Relaxed crystal structures

Y12Cu5In (Immm), relaxed in revTPSS:
{"group": "Immm", "cell": {"a": 9.405, "b": 9.606, "c": 10.062}, "sites": [["Y", "8l", 0, 0.1909, 0.2275], ["Y", "8m", 0.3021, 0, 0.3218], ["Y", "8n", 0.2833, 0.1809, 0], ["Cu", "2a", 0, 0, 0], ["Cu", "4g", 0, 0.3596, 0], ["Cu", "4j", 0.5, 0, 0.1206], ["In", "2c", 0.5, 0.5, 0]]}

Ca12MgAg5 (Immm), relaxed in r2SCAN:
{"group": "Immm", "cell": {"a": 9.986, "b": 10.206, "c": 11.323}, "sites": [["Ca", "8l", 0, 0.1916, 0.2663], ["Ca", "8m", 0.3037, 0, 0.1705], ["Ca", "8n", 0.2172, 0.3188, 0], ["Mg", "2a", 0, 0, 0], ["Ag", "2c", 0.5, 0.5, 0], ["Ag", "4h", 0, 0.349, 0.5], ["Ag", "4j", 0.5, 0, 0.3753]]}

Ca12MgZn5 (Immm), relaxed in r2SCAN:
{"group": "Immm", "cell": {"a": 10.184, "b": 10.296, "c": 11.001}, "sites": [["Ca", "8l", 0, 0.1962, 0.2664], ["Ca", "8m", 0.3008, 0, 0.1745], ["Ca", "8n", 0.2235, 0.3183, 0], ["Mg", "2a", 0, 0, 0], ["Zn", "2c", 0.5, 0.5, 0], ["Zn", "4h", 0, 0.3655, 0.5], ["Zn", "4j", 0.5, 0, 0.3844]]}
